Relaxed point defects in Mg2Cd3Se5 (I-4m2)

Each is one defect in a periodic cell, named by the atoms that it adds and removes. Nearby atoms may have rearranged, and its site needn't be the most stable one. Unless it was free, the lattice is the bulk crystal's, which may come from another functional.

One Cd vacancy (Cd26Mg18Se45), relaxed in r2SCAN+rVV10:
89
Lattice="12.818 0 0 12.818 12.818 0 -6.409 -6.409 15.013" pbc="T T T"
Cd 4.266 4.236 0.022
Cd 8.552 4.236 0.022
Cd 17.084 8.582 0.022
Cd 21.37 8.582 0.022
Cd 12.818 4.235 0.055
Cd 12.818 8.583 0.055
Se 12.818 2.089 1.548
Se 8.513 6.409 1.54
Se 17.123 6.409 1.54
Se 12.818 10.729 1.548
Se 4.263 2.111 1.571
Se 8.555 2.111 1.571
Se 12.818 6.409 1.594
Se 17.081 10.707 1.571
Se 21.373 10.707 1.571
Mg 10.631 6.409 2.949
Mg 15.005 6.409 2.949
Mg 2.121 1.978 3.013
Mg 10.697 1.978 3.013
Mg 6.409 2.098 2.983
Mg 6.409 6.409 3.017
Mg 19.227 10.72 2.983
Mg 14.939 10.84 3.013
Mg 23.515 10.84 3.013
Se 6.409 0 4.44
Se 6.409 4.25 4.415
Se 10.611 4.232 4.368
Se 15.025 4.232 4.368
Se 10.611 8.586 4.368
Se 15.025 8.586 4.368
Se 19.227 8.569 4.415
Se 1.936 0 4.533
Se 10.882 0 4.533
Cd 12.818 4.559 5.635
Cd 12.818 8.259 5.635
Cd 4.154 0 5.826
Cd 8.664 0 5.826
Cd 4.306 4.216 6.019
Cd 8.512 4.216 6.019
Cd 17.124 8.602 6.019
Cd 21.33 8.602 6.019
Se 4.238 -2.075 7.526
Se 8.58 -2.075 7.526
Se 0 -1.207 7.532
Se 12.818 1.207 7.532
Se 4.238 2.075 7.526
Se 8.58 2.075 7.526
Se 8.525 6.409 7.486
Se 12.818 6.409 7.501
Se 17.111 6.409 7.486
Cd 6.409 -2.11 9.024
Cd 6.409 2.11 9.024
Cd 2.085 -1.958 9.066
Cd 10.733 -1.958 9.066
Cd 2.085 1.958 9.066
Cd 10.733 1.958 9.066
Cd 6.409 6.409 9.075
Cd 10.622 6.409 9.056
Cd 15.014 6.409 9.056
Se -2.101 -4.206 10.507
Se 2.101 -4.206 10.507
Se 10.717 4.206 10.507
Se 14.919 4.206 10.507
Se 6.409 -4.251 10.59
Se 6.409 0 10.625
Se 6.409 4.251 10.59
Se 2.181 0 10.813
Se 10.637 0 10.813
Mg 0 -4.267 11.997
Mg -4.244 -4.246 11.981
Mg 4.244 -4.246 11.981
Mg 4.244 4.246 11.981
Mg 8.574 4.246 11.981
Mg 12.818 4.267 11.997
Mg 0 0 12.148
Mg 4.346 0 12.132
Mg 8.472 0 12.132
Se 8.575 6.409 13.378
Se 12.818 6.409 13.409
Se 17.061 6.409 13.378
Se 0 -2.179 13.488
Se 4.287 -2.166 13.491
Se 8.531 -2.166 13.491
Se 4.287 2.166 13.491
Se 8.531 2.166 13.491
Se 12.818 2.179 13.488
Cd 6.409 6.409 14.928
Cd 10.683 6.409 14.991
Cd 14.953 6.409 14.991
